Relaxed structures from a DFT study of interstitial H in amorphous In-Ga-Zn oxide (In:Ga:Zn = 3:1:2)

They can include metastable forms and reference structures, such as a clean host or a free molecule. Learned potentials proposed many of the starting structures, and made any amorphous part.

A periodic cell (Ga12HIn36O96Zn24, charge +1), relaxed in r2SCAN:
169
Lattice="13.0442 0 0 0 13.0442 0 0 0 13.0442" pbc="T T T"
O 11.763 9.949 0.129
O 3.365 0.078 0.161
O 5.954 1.488 0.221
O 8.936 9.685 0.22
In 2.259 11.335 0.525
O 8.933 1.736 0.584
O 1.229 8.001 0.738
Ga 12.197 1.424 0.787
In 7.58 0.182 0.892
O 0.925 1.764 0.878
O 9.647 4.278 1.037
O 8.266 6.944 1.018
In 10.289 11.236 1.056
O 11.788 12.742 1.194
O 6.346 4.463 1.283
O 3.673 5.647 1.298
Ga 7.971 8.678 1.411
O 3.518 2.459 1.521
O 6.117 8.979 1.459
O 4.21 11.252 1.602
Zn 5.292 7.022 1.683
In 12.782 9.055 1.829
In 4.549 0.552 1.881
In 10.066 6.158 1.862
Ga 9.511 2.734 2.043
Zn 4.482 4.048 2.137
O 8.744 12.039 2.136
In 2.233 6.936 2.232
O 11.358 2.343 2.262
O 1.205 11.045 2.318
O 11.192 7.794 2.566
O 6.386 0.261 2.735
In 1.921 1.922 2.762
O 11.371 10.423 2.799
O 3.86 8.064 2.91
In 4.737 9.924 3.034
O 8.492 9.164 3.101
In 12.468 12.131 3.083
O 11.548 5.228 3.234
O 8.312 2.826 3.373
O 0.929 3.617 3.377
In 7.216 4.715 3.36
Ga 12.127 3.546 3.459
O 5.93 6.523 3.514
O 0.833 8.073 3.483
O 5.496 3.448 3.689
O 8.748 6.114 3.672
O 0.774 0.488 3.777
O 3.429 0.632 3.783
Zn 2.333 12.018 3.812
O 2.766 5.68 3.896
In 7.914 11.438 3.897
Zn 10.306 9.233 3.975
In 12.284 6.882 4.236
In 6.787 1.664 4.271
In 7.147 8.051 4.284
O 6.283 10.217 4.358
O 3.374 10.507 4.525
Zn 1.852 9.231 4.733
Ga 1.725 4.498 4.814
O 11.43 12.743 4.803
In 4.108 6.963 4.907
O 7.879 0.072 5.144
O 11.968 2.998 5.219
O 9.296 10.524 5.301
Zn 4.798 3.929 5.424
O 11.493 8.447 5.386
In 12.706 1.128 5.566
O 2.876 3.288 5.563
Zn 8.864 5.824 5.615
O 7.508 4.408 5.667
O 0.385 5.509 5.71
O 0.943 10.753 5.706
O 5.441 8.284 5.892
O 5.567 2.079 6.033
O 2.581 7.973 5.976
In 3.49 1.309 6.061
O 8.076 7.693 6.056
In 4.68 10.257 6.255
O 4.842 5.588 6.433
In 10.438 12.026 6.402
O 1.401 0.64 6.547
Zn 11.961 4.362 6.588
Zn 12.661 9.657 6.613
O 10.491 5.72 6.713
O 3.658 12.184 6.71
Zn 1.255 6.926 6.891
Ga 1.782 11.882 6.879
Zn 7.461 12.643 6.943
In 8.257 9.668 6.992
Zn 11.011 7.563 7.14
O 6.435 11.032 7.194
O 11.132 0.995 7.292
In 7.046 3.219 7.285
In 6.357 7.037 7.414
O 12.87 8.029 7.681
O 11.927 11.13 7.733
O 7.932 1.297 7.774
O 9.118 11.54 7.912
H 11.847 1.041 7.986
O 9.819 8.7 8.094
O 3.607 1.5 8.245
Zn 9.85 2.185 8.207
Zn 4.031 5.321 8.198
O 8.092 6.17 8.297
O 4.048 9.774 8.339
O 11.352 3.765 8.365
Ga 9.848 5.132 8.427
O 2.276 6.394 8.427
O 7.16 8.73 8.613
Zn 3.821 12.708 8.626
O 8.697 3.684 8.666
O 1.683 11.789 8.744
O 5.901 4.109 8.806
Zn 3.306 8.024 8.793
O 4.985 6.941 9.111
Zn 12.886 12.346 9.12
O 13.01 1.244 9.174
O 3.044 3.965 9.192
In 5.888 10.356 9.243
In 10.514 10.371 9.209
In 1.91 2.062 9.373
Ga 8.662 7.68 9.446
Zn 0.106 8.087 9.595
In 7.754 0.664 9.736
O 10.275 6.492 9.658
Zn 7.366 4.945 9.853
In 4.67 2.938 10.013
O 7.313 11.752 9.969
In 12.049 2.811 10.227
In 1.669 5.295 10.161
O 1.909 8.697 10.173
O 4.355 11.808 10.214
O 9.588 1.466 10.323
In 2.574 10.639 10.352
O 6.038 1.44 10.458
O 12.994 6.382 10.538
O 11.895 9.286 10.487
O 11.436 12.003 10.453
O 9.157 9.293 10.579
O 0.894 3.414 10.681
O 7.663 6.694 10.828
Zn 5.872 7.516 10.779
O 3.235 1.609 11.02
Ga 11.326 5.948 11.112
O 10.858 4.186 11.165
O 6.115 9.447 11.222
Ga 10.492 0.227 11.413
O 2.786 6.293 11.596
In 7.925 10.697 11.635
Zn 12.618 10.739 11.598
In 4.907 0.215 11.714
O 1.238 11.562 11.737
O 7.566 4.027 11.777
O 4.747 3.929 11.948
O 11.471 1.647 12.132
Zn 2.109 8.062 12.062
In 10.497 8.639 12.078
In 9.442 3.206 12.216
O 3.23 9.796 12.37
O 9.294 12.254 12.363
Ga 4.135 5.565 12.532
Zn 7.406 5.944 12.689
O 10.841 6.748 12.69
O 5.518 6.795 12.658
O 6.382 11.858 12.734
Zn 2.468 1.86 12.77
Ga 6.23 3.287 12.908
In 5.172 10.103 12.986

A periodic cell (Ga12HIn36O96Zn24, charge +1), relaxed in HSE06:
169
Lattice="13.0442 0 0 0 13.0442 0 0 0 13.0442" pbc="T T T"
O 11.742 9.942 0.135
O 3.378 0.073 0.164
O 5.955 1.499 0.197
O 8.926 9.685 0.211
In 2.283 11.329 0.534
O 8.919 1.746 0.592
Ga 12.175 1.417 0.787
O 1.238 8.009 0.752
In 7.563 0.193 0.897
O 0.903 1.756 0.872
O 8.283 6.947 1.016
O 9.658 4.276 1.061
In 10.274 11.235 1.057
O 11.756 12.744 1.211
O 6.337 4.455 1.304
O 3.683 5.672 1.303
Ga 7.975 8.677 1.412
O 6.121 8.98 1.449
O 3.498 2.463 1.523
O 4.226 11.246 1.601
Zn 5.305 7.021 1.691
In 12.758 9.021 1.814
In 4.538 0.575 1.875
In 10.051 6.146 1.898
Ga 9.5 2.73 2.059
Zn 4.474 4.049 2.139
O 8.704 12.009 2.119
In 2.248 6.954 2.242
O 11.349 2.35 2.26
O 1.228 11.076 2.316
O 11.195 7.774 2.566
O 6.367 0.313 2.711
In 1.897 1.911 2.746
O 11.381 10.412 2.782
O 3.866 8.071 2.927
In 4.737 9.925 3.031
O 8.495 9.133 3.105
In 12.475 12.115 3.069
O 11.574 5.231 3.236
O 8.294 2.819 3.376
O 0.935 3.606 3.379
In 7.203 4.709 3.375
Ga 12.134 3.545 3.453
O 5.946 6.541 3.527
O 0.829 8.074 3.47
O 5.489 3.46 3.7
O 8.756 6.059 3.674
O 0.741 0.5 3.753
O 3.405 0.638 3.752
Zn 2.35 12.016 3.793
O 2.765 5.688 3.896
In 7.928 11.434 3.904
Zn 10.314 9.225 3.974
In 12.301 6.879 4.231
In 6.765 1.673 4.271
In 7.122 8.083 4.295
O 6.294 10.217 4.328
O 3.396 10.509 4.531
Zn 1.871 9.224 4.733
Ga 1.728 4.497 4.806
O 11.451 12.698 4.811
In 4.109 6.962 4.915
O 7.836 0.069 5.119
O 11.973 2.98 5.204
O 9.297 10.526 5.302
Zn 4.793 3.931 5.439
O 11.502 8.425 5.384
In 12.699 1.112 5.541
O 2.871 3.294 5.575
Zn 8.835 5.816 5.626
O 7.494 4.381 5.678
O 0.386 5.496 5.706
O 0.964 10.724 5.729
O 5.431 8.298 5.888
O 5.549 2.076 6.033
O 8.062 7.707 6.046
O 2.571 7.944 5.963
In 3.468 1.323 6.08
In 4.694 10.273 6.257
O 4.847 5.603 6.44
In 10.472 11.996 6.412
O 1.391 0.616 6.507
Zn 11.942 4.343 6.573
Zn 12.679 9.637 6.627
O 10.48 5.706 6.711
O 3.661 12.197 6.707
Zn 1.257 6.906 6.904
Ga 1.792 11.876 6.877
Zn 7.481 12.639 6.928
In 8.272 9.667 6.996
Zn 11.015 7.547 7.139
O 6.454 11.023 7.183
O 11.143 0.984 7.281
In 7.035 3.209 7.293
In 6.353 7.063 7.414
O 12.87 8.012 7.691
O 11.933 11.113 7.742
O 7.918 1.294 7.78
O 9.14 11.524 7.898
H 11.851 1.051 7.97
O 9.825 8.697 8.094
O 3.555 1.502 8.246
Zn 9.84 2.165 8.217
Zn 4.042 5.335 8.215
O 8.082 6.177 8.277
O 4.08 9.784 8.322
O 11.334 3.743 8.363
Ga 9.842 5.117 8.415
O 2.284 6.402 8.445
O 7.17 8.739 8.609
Zn 3.788 12.713 8.633
O 8.684 3.685 8.657
O 1.688 11.783 8.745
O 5.9 4.09 8.816
Zn 3.316 8.041 8.796
O 4.996 6.96 9.107
Zn 12.891 12.364 9.114
O 13.021 1.263 9.18
O 3.058 3.981 9.226
In 5.899 10.364 9.235
In 10.526 10.359 9.21
In 1.91 2.092 9.398
Ga 8.667 7.674 9.429
O 10.266 6.469 9.645
Zn 0.116 8.093 9.607
In 7.732 0.67 9.736
Zn 7.374 4.945 9.837
In 4.668 2.952 10.042
O 7.316 11.757 9.961
In 12.047 2.821 10.222
In 1.678 5.313 10.173
O 1.926 8.719 10.181
O 4.341 11.813 10.221
O 9.575 1.434 10.294
O 6.007 1.423 10.429
In 2.571 10.655 10.376
O 12.991 6.376 10.526
O 11.894 9.29 10.492
O 11.444 12.003 10.45
O 9.165 9.302 10.574
O 0.878 3.444 10.66
O 7.67 6.695 10.808
Zn 5.892 7.535 10.778
O 3.23 1.625 11.031
Ga 11.324 5.946 11.1
O 10.861 4.18 11.174
O 6.123 9.469 11.218
Ga 10.483 0.224 11.396
O 2.786 6.292 11.616
In 7.933 10.708 11.625
Zn 12.599 10.75 11.615
In 4.902 0.221 11.713
O 7.586 4.03 11.798
O 1.242 11.533 11.767
O 4.764 3.944 11.958
O 11.45 1.643 12.129
Zn 2.132 8.072 12.075
In 10.489 8.645 12.07
In 9.456 3.228 12.253
O 3.257 9.804 12.382
O 9.304 12.246 12.358
Ga 4.147 5.575 12.541
O 5.533 6.792 12.65
Zn 7.426 5.966 12.671
O 10.835 6.761 12.66
O 6.387 11.873 12.722
Zn 2.465 1.857 12.786
Ga 6.242 3.3 12.92
In 5.194 10.119 12.987

A periodic cell (Ga12HIn36O96Zn24, charge -1), relaxed in r2SCAN:
169
Lattice="13.0442 0 0 0 13.0442 0 0 0 13.0442" pbc="T T T"
O 9.031 9.687 0.147
O 3.361 0.035 0.27
O 5.948 1.458 0.341
O 8.866 1.778 0.645
In 2.276 11.268 0.579
O 1.243 7.82 0.668
In 7.619 0.16 0.926
Ga 12.226 1.34 0.915
O 0.94 1.774 1.003
O 9.7 4.255 1.03
O 8.308 6.886 0.953
In 10.427 11.274 1.068
O 6.394 4.398 1.246
O 3.706 5.598 1.267
Ga 8.03 8.643 1.258
O 6.184 8.933 1.413
O 11.959 12.681 1.422
O 3.517 2.411 1.605
Zn 5.304 7.038 1.646
O 4.315 11.23 1.637
In 12.841 9.018 1.679
In 10.123 6.137 1.79
In 4.554 0.485 1.996
Ga 9.56 2.73 2.067
Zn 4.536 3.986 2.087
O 8.806 12.014 2.122
In 2.282 6.868 2.21
O 1.15 10.694 2.177
O 11.381 2.337 2.338
O 11.285 7.714 2.451
O 11.405 10.33 2.715
O 6.434 0.179 2.826
In 1.928 1.869 2.897
O 3.886 8.08 2.874
O 8.618 9.063 2.931
In 4.782 9.937 3.112
In 7.239 4.669 3.297
O 11.515 5.173 3.28
In 12.663 11.87 3.325
O 8.372 2.801 3.418
O 0.978 3.632 3.448
O 0.871 7.938 3.391
Ga 12.169 3.523 3.528
O 5.933 6.493 3.481
O 8.751 6.087 3.629
O 5.547 3.412 3.669
In 7.909 11.377 3.812
O 3.507 0.707 3.9
Zn 10.371 9.172 3.85
O 0.827 0.478 4.046
O 2.856 5.697 3.954
In 7.316 7.933 4.075
In 12.318 6.844 4.174
In 6.876 1.618 4.308
O 6.45 10.012 4.289
Zn 1.751 9.344 4.449
O 3.421 10.526 4.575
Zn 2.36 12.197 4.561
O 11.228 12.773 4.633
Ga 1.793 4.526 4.867
In 4.144 7.077 4.896
O 0.601 10.827 5.006
O 9.299 10.404 5.138
O 7.923 12.981 5.244
O 12.001 3.018 5.294
O 11.478 8.383 5.298
Zn 4.901 4.007 5.375
In 12.422 1.049 5.649
O 2.962 3.323 5.62
Zn 8.895 5.745 5.591
O 7.52 4.363 5.65
O 0.466 5.568 5.739
O 2.601 8.248 5.874
O 5.663 2.095 6.024
O 8.002 7.562 5.958
O 5.364 8.384 6.038
In 3.647 1.422 6.164
In 10.017 12.183 6.18
O 4.881 5.652 6.399
Zn 12.622 9.853 6.383
O 3.12 12.417 6.446
In 4.183 10.063 6.501
Zn 12.074 4.411 6.629
O 10.527 5.721 6.691
Zn 1.341 7.131 6.832
In 8.372 9.472 6.8
Zn 7.193 12.594 7.034
Zn 11.138 7.562 7.08
O 0.616 0.467 7.179
O 10.816 0.855 7.261
In 7.099 3.206 7.309
In 6.346 7.072 7.407
Ga 1.566 11.975 7.406
H 1.316 10.441 7.461
O 11.611 11.176 7.481
O 5.592 11.616 7.513
O 12.92 8.21 7.571
O 8.766 11.372 7.676
O 7.796 1.257 7.832
O 9.837 8.599 8.029
Zn 9.929 2.192 8.215
Zn 4.078 5.37 8.16
O 3.705 1.478 8.329
O 8.091 6.184 8.282
O 11.44 3.808 8.387
Ga 9.9 5.142 8.4
O 2.289 6.473 8.366
O 7.151 8.842 8.463
Zn 12.076 12.914 8.485
O 8.781 3.678 8.621
O 3.937 9.771 8.593
Zn 4.181 12.651 8.552
O 5.964 4.072 8.823
O 3.146 4.044 9.107
Zn 3.304 7.976 9.061
In 10.444 10.362 9.065
O 2.18 12.348 9.133
O 5.029 6.963 9.153
In 5.945 10.406 9.305
Ga 8.687 7.666 9.423
Zn 0.152 8.126 9.505
In 1.854 1.451 9.589
O 10.289 6.473 9.65
In 7.729 0.761 9.816
O 12.853 1.065 9.75
Zn 7.38 4.943 9.852
In 4.599 2.904 9.962
O 7.456 11.802 9.977
In 1.724 5.22 10.06
O 1.875 8.781 10.242
In 12.161 2.901 10.254
O 11.904 9.336 10.331
O 11.229 11.993 10.292
O 9.562 1.553 10.431
O 13.039 6.35 10.379
In 2.666 10.732 10.43
O 4.546 11.791 10.376
O 9.159 9.279 10.494
O 6.069 1.555 10.64
O 1.072 3.306 10.602
O 7.691 6.689 10.809
Zn 5.917 7.527 10.823
Ga 11.395 5.969 11.071
O 3.28 1.581 11.152
O 10.967 4.205 11.243
O 6.223 9.443 11.241
Ga 10.535 0.252 11.394
Zn 12.616 10.87 11.368
O 2.848 6.288 11.492
In 8.027 10.748 11.64
In 4.926 0.232 11.819
O 7.64 3.998 11.769
O 1.258 11.535 11.803
O 4.786 3.902 11.932
Zn 2.129 8.043 12.046
In 10.588 8.704 11.966
In 9.525 3.132 12.212
O 11.419 1.629 12.305
O 3.3 9.766 12.401
O 9.37 12.298 12.428
Ga 4.151 5.533 12.485
O 5.549 6.747 12.65
O 10.922 6.814 12.618
Zn 7.428 5.858 12.67
Ga 6.276 3.215 12.848
O 6.469 11.853 12.764
Zn 2.493 1.835 12.903
O 11.834 10.014 13.03
In 5.236 10.122 12.994

A periodic cell (Ga12HIn36O96Zn24, charge -1), relaxed in HSE06:
169
Lattice="13.0442 0 0 0 13.0442 0 0 0 13.0442" pbc="T T T"
O 9.022 9.676 0.138
O 3.376 0.024 0.275
O 5.952 1.462 0.312
In 2.296 11.259 0.578
O 8.854 1.777 0.656
O 1.26 7.837 0.681
In 7.606 0.163 0.927
Ga 12.204 1.328 0.926
O 8.33 6.879 0.946
O 0.922 1.749 1.007
O 9.716 4.249 1.038
In 10.412 11.268 1.077
O 6.387 4.392 1.261
O 3.718 5.625 1.27
Ga 8.037 8.632 1.258
O 6.192 8.922 1.395
O 11.921 12.679 1.45
O 3.5 2.415 1.606
Zn 5.318 7.04 1.644
O 4.321 11.219 1.643
In 12.844 9.021 1.674
In 10.116 6.126 1.815
In 4.546 0.499 1.99
Ga 9.551 2.73 2.075
Zn 4.526 3.987 2.09
O 1.139 10.704 2.148
O 8.76 11.973 2.104
In 2.299 6.894 2.213
O 11.371 2.341 2.342
O 11.307 7.694 2.429
O 11.405 10.32 2.708
O 6.421 0.227 2.806
In 1.907 1.849 2.886
O 3.892 8.095 2.895
O 8.627 9.017 2.933
In 4.769 9.947 3.126
In 7.231 4.668 3.292
O 11.535 5.174 3.287
In 12.659 11.855 3.325
O 8.359 2.804 3.42
O 0.879 7.942 3.388
Ga 12.174 3.519 3.526
O 0.983 3.608 3.461
O 5.942 6.506 3.485
O 8.746 6.057 3.629
O 5.547 3.425 3.675
Zn 10.373 9.165 3.848
In 7.916 11.386 3.828
O 3.478 0.703 3.852
O 2.853 5.71 3.948
O 0.801 0.472 4.04
In 7.305 7.946 4.082
In 12.333 6.849 4.151
O 6.458 10.015 4.245
In 6.864 1.631 4.304
Zn 1.764 9.338 4.467
O 3.44 10.536 4.614
Zn 2.364 12.211 4.565
O 11.225 12.739 4.649
Ga 1.801 4.529 4.857
In 4.15 7.076 4.896
O 0.603 10.815 4.994
O 9.286 10.401 5.141
O 7.891 12.987 5.227
O 11.998 2.998 5.282
O 11.485 8.362 5.283
Zn 4.926 4.026 5.386
In 12.402 1.034 5.637
O 2.973 3.348 5.635
Zn 8.869 5.737 5.595
O 7.501 4.344 5.665
O 0.472 5.561 5.729
O 2.615 8.232 5.876
O 5.656 2.096 6.025
O 8.002 7.578 5.95
O 5.375 8.388 6.021
In 3.641 1.47 6.198
In 10.029 12.156 6.196
O 4.892 5.676 6.405
Zn 12.632 9.856 6.389
O 3.097 12.502 6.432
In 4.197 10.04 6.513
Zn 12.059 4.404 6.599
O 10.519 5.716 6.685
Zn 1.34 7.121 6.834
In 8.389 9.469 6.812
Zn 7.194 12.596 7.026
Zn 11.139 7.559 7.065
O 0.563 0.449 7.179
O 10.794 0.842 7.253
In 7.092 3.201 7.321
In 6.352 7.098 7.408
H 1.364 10.457 7.423
Ga 1.572 12.004 7.399
O 11.599 11.156 7.493
O 5.576 11.629 7.515
O 12.922 8.209 7.57
O 8.755 11.37 7.66
O 7.789 1.262 7.845
O 9.846 8.598 8.034
Zn 9.895 2.172 8.213
Zn 4.098 5.399 8.175
O 8.086 6.199 8.269
O 3.667 1.493 8.352
O 11.428 3.799 8.367
Ga 9.906 5.133 8.385
O 2.289 6.486 8.376
O 7.151 8.864 8.452
Zn 12.059 12.926 8.49
O 8.777 3.687 8.612
O 3.95 9.778 8.585
Zn 4.171 12.664 8.559
O 5.974 4.05 8.837
O 3.184 4.087 9.142
O 5.043 6.99 9.145
Zn 3.308 7.988 9.061
In 10.473 10.34 9.083
O 2.169 12.344 9.135
In 5.948 10.422 9.303
Ga 8.703 7.656 9.418
Zn 0.163 8.124 9.512
In 1.844 1.438 9.621
O 10.287 6.451 9.641
In 7.714 0.753 9.821
O 12.845 1.079 9.76
Zn 7.395 4.938 9.84
In 4.592 2.909 9.979
O 7.459 11.799 9.981
In 1.738 5.234 10.065
In 12.167 2.925 10.208
O 1.889 8.796 10.251
O 11.912 9.329 10.346
O 11.229 11.989 10.296
O 9.539 1.534 10.433
O 13.04 6.336 10.368
In 2.669 10.739 10.439
O 4.536 11.795 10.378
O 1.069 3.32 10.538
O 9.173 9.275 10.493
O 6.033 1.52 10.597
O 7.701 6.684 10.793
Zn 5.94 7.542 10.822
Ga 11.397 5.959 11.062
O 3.266 1.586 11.166
O 10.978 4.188 11.24
O 6.225 9.461 11.237
Ga 10.523 0.247 11.394
Zn 12.612 10.871 11.392
O 2.848 6.282 11.511
In 8.03 10.746 11.638
In 4.919 0.234 11.817
O 7.661 3.985 11.787
O 1.27 11.512 11.813
O 4.799 3.903 11.943
In 10.586 8.703 11.973
Zn 2.151 8.048 12.055
In 9.545 3.124 12.229
O 11.392 1.614 12.323
O 3.326 9.776 12.407
O 9.373 12.281 12.429
Ga 4.163 5.534 12.489
O 5.565 6.736 12.636
O 10.924 6.817 12.59
Zn 7.451 5.867 12.652
O 6.469 11.859 12.759
Zn 2.493 1.826 12.924
Ga 6.287 3.225 12.86
O 11.816 10.011 13.039
In 5.255 10.13 13.002

A periodic cell (Ga12In36O96Zn24), relaxed in r2SCAN:
168
Lattice="13.0442 0 0 0 13.0442 0 0 0 13.0442" pbc="T T T"
O 11.785 10.029 0.036
O 3.339 0.074 0.196
O 8.962 9.665 0.201
O 5.936 1.465 0.278
O 8.888 1.75 0.601
In 2.236 11.324 0.558
O 1.198 7.892 0.699
Ga 12.188 1.397 0.838
In 7.593 0.158 0.877
O 0.917 1.745 0.939
O 9.66 4.263 1
O 8.265 6.897 1.008
In 10.346 11.253 1.075
O 6.353 4.431 1.231
O 3.677 5.638 1.282
O 11.84 12.735 1.313
Ga 7.969 8.64 1.353
O 6.113 8.973 1.433
O 3.485 2.472 1.507
O 4.238 11.263 1.596
Zn 5.29 7.023 1.661
In 12.809 9.081 1.748
In 10.125 6.145 1.786
In 4.578 0.565 1.877
Ga 9.533 2.734 2.031
Zn 4.488 4.022 2.109
O 8.744 12.003 2.114
In 2.226 6.918 2.22
O 1.095 10.823 2.206
O 11.367 2.358 2.291
O 11.199 7.803 2.509
O 6.422 0.21 2.779
In 1.928 1.842 2.801
O 11.379 10.403 2.787
O 3.874 8.046 2.893
In 4.716 9.93 3.023
O 11.736 5.251 3.077
O 8.448 9.1 3.056
In 7.255 4.701 3.249
In 12.597 12.035 3.169
O 8.351 2.803 3.382
Ga 12.146 3.556 3.481
O 5.963 6.503 3.482
O 0.839 8.062 3.46
O 5.545 3.444 3.649
O 0.952 3.482 3.552
O 8.877 5.947 3.61
O 3.562 0.787 3.776
In 7.859 11.43 3.835
O 2.762 5.667 3.893
Zn 10.294 9.19 3.874
O 0.904 0.375 3.989
In 12.294 6.889 4.187
In 6.854 1.642 4.271
In 7.077 8.091 4.263
Zn 2.568 12.229 4.337
O 6.256 10.237 4.383
O 3.369 10.46 4.532
Zn 1.762 9.282 4.698
O 11.289 12.766 4.652
Ga 1.773 4.488 4.877
In 4.09 6.979 4.882
O 11.816 3.055 5.226
O 9.272 10.457 5.167
O 7.947 13.038 5.227
Zn 4.99 4.019 5.391
O 11.429 8.389 5.359
In 12.408 1.138 5.617
Zn 8.885 5.742 5.553
O 2.999 3.384 5.682
O 7.458 4.396 5.665
O 0.418 5.513 5.738
O 0.838 10.757 5.697
O 2.603 8.05 5.935
O 5.453 8.294 5.865
O 5.673 2.098 6.016
O 8.07 7.579 5.969
In 3.641 1.465 6.142
In 10.06 12.206 6.213
In 4.505 10.158 6.317
O 3.2 12.453 6.272
O 4.858 5.643 6.428
Zn 12.479 9.714 6.544
Zn 12.019 4.374 6.632
O 10.487 5.683 6.713
Zn 1.293 7.001 6.88
In 8.438 9.485 6.854
O 0.703 0.573 7.032
Ga 1.494 11.962 6.953
Zn 7.212 12.634 6.994
Zn 11.092 7.485 7.146
O 10.877 0.861 7.276
In 7.115 3.201 7.311
In 6.348 7.039 7.407
O 5.636 11.642 7.452
O 12.894 8.095 7.643
O 11.663 11.195 7.553
O 8.817 11.407 7.724
O 7.84 1.265 7.816
O 9.876 8.628 8.091
Zn 9.932 2.171 8.241
Zn 4.028 5.279 8.171
O 3.657 1.383 8.288
O 8.084 6.182 8.306
O 4.069 9.664 8.341
O 11.428 3.782 8.413
Ga 9.886 5.115 8.437
O 2.297 6.378 8.402
O 7.146 8.836 8.438
Zn 3.936 12.502 8.412
Zn 12.242 12.938 8.468
O 8.757 3.666 8.654
O 1.99 11.797 8.695
O 5.914 4.083 8.797
Zn 3.312 7.977 8.899
O 3.026 3.891 9.114
O 5.015 6.903 9.128
In 10.439 10.425 9.128
In 5.885 10.395 9.261
In 1.914 1.892 9.437
Ga 8.681 7.671 9.444
O 13.037 1.179 9.619
Zn 0.111 8.137 9.574
O 10.28 6.477 9.662
In 7.712 0.698 9.777
Zn 7.348 4.962 9.848
In 4.648 2.905 9.984
O 7.374 11.76 9.983
In 1.694 5.263 10.131
O 1.908 8.717 10.186
In 12.14 2.872 10.327
O 4.381 11.76 10.263
O 11.264 12.073 10.305
O 9.506 1.542 10.428
O 11.881 9.368 10.391
In 2.526 10.697 10.379
O 13.014 6.392 10.474
O 9.14 9.292 10.527
O 6.058 1.503 10.596
O 1.004 3.422 10.789
O 7.668 6.713 10.82
Zn 5.868 7.51 10.799
O 3.256 1.597 11.066
Ga 11.361 5.97 11.106
O 10.897 4.212 11.215
O 6.142 9.434 11.21
Ga 10.459 0.253 11.412
Zn 12.558 10.919 11.423
O 2.835 6.304 11.53
In 4.863 0.191 11.715
In 7.947 10.699 11.65
O 7.574 4.024 11.751
O 1.218 11.574 11.78
O 4.753 3.923 11.916
In 10.549 8.706 12.013
Zn 2.108 8.053 12.054
O 11.419 1.65 12.212
In 9.447 3.16 12.179
O 3.214 9.778 12.401
O 9.3 12.266 12.408
Ga 4.138 5.55 12.514
Zn 7.41 5.9 12.68
O 5.529 6.773 12.654
O 10.869 6.81 12.656
O 6.388 11.849 12.731
Zn 2.458 1.879 12.806
Ga 6.23 3.242 12.854
In 5.162 10.109 12.961
